Relaxed point defects in TaSiGe (P6122)

Each is one defect in a periodic cell, named by the atoms that it adds and removes. Nearby atoms may have rearranged, and its site needn't be the most stable one. Unless it was free, the lattice is the bulk crystal's, which may come from another functional.

One interstitial H atom (Ge18HSi18Ta18), relaxed in r2SCAN with the lattice free:
55
Lattice="-0.0054 -8.4547 0.0005 7.3341 -4.2227 -0.0048 -0.0092 -0.0008 13.3022" pbc="T T T"
H 2.233 -7.146 0.279
Ta 6.133 -10.534 1.109
Ge 3.696 -9.112 1.113
Si 6.073 -7.757 1.108
Ta 3.723 -6.292 1.1
Ge 1.247 -4.858 1.119
Ge 6.096 -4.91 1.101
Si 3.61 -3.516 1.112
Ta 1.233 -2.077 1.106
Si 0.985 -7.855 1.19
Ge 4.872 -9.798 3.323
Ta 2.428 -8.411 3.328
Ta 7.324 -8.404 3.332
Si 4.875 -7.085 3.333
Ge 2.433 -5.585 3.318
Ge 7.321 -5.581 3.33
Ta 4.874 -4.181 3.329
Si 2.434 -2.85 3.328
Si 7.297 -11.281 3.361
Si 6.139 -11.987 5.549
Ta 3.63 -10.532 5.54
Ge 1.171 -9.118 5.544
Ge 6.061 -9.116 5.542
Si 3.701 -7.757 5.545
Ta 1.187 -6.306 5.547
Ta 6.075 -6.304 5.542
Ge 3.616 -4.891 5.539
Si 1.264 -3.533 5.545
Ta 6.076 -10.558 7.756
Si 3.703 -9.109 7.76
Ge 1.176 -7.751 7.761
Ge 6.072 -7.752 7.751
Ta 3.634 -6.331 7.757
Si 1.262 -4.882 7.762
Si 6.15 -4.88 7.757
Ge 3.623 -3.522 7.756
Ta 1.191 -2.106 7.759
Ge 7.321 -11.291 9.971
Si 4.878 -9.79 9.97
Ta 2.436 -8.453 9.982
Ge 4.894 -7.051 9.952
Si 2.43 -5.568 9.979
Ta -0.007 -4.234 9.976
Ta 4.878 -4.235 9.972
Ge 2.44 -2.835 9.971
Si -0.006 -1.335 9.972
Ge 6.12 -11.981 12.186
Ta 3.68 -10.558 12.194
Si 6.073 -9.123 12.189
Ge 3.785 -7.78 12.152
Ta 1.213 -6.335 12.206
Ta 6.132 -6.334 12.181
Si 3.597 -4.874 12.184
Ge 1.255 -3.517 12.186
Si 1.16 -0.679 12.173
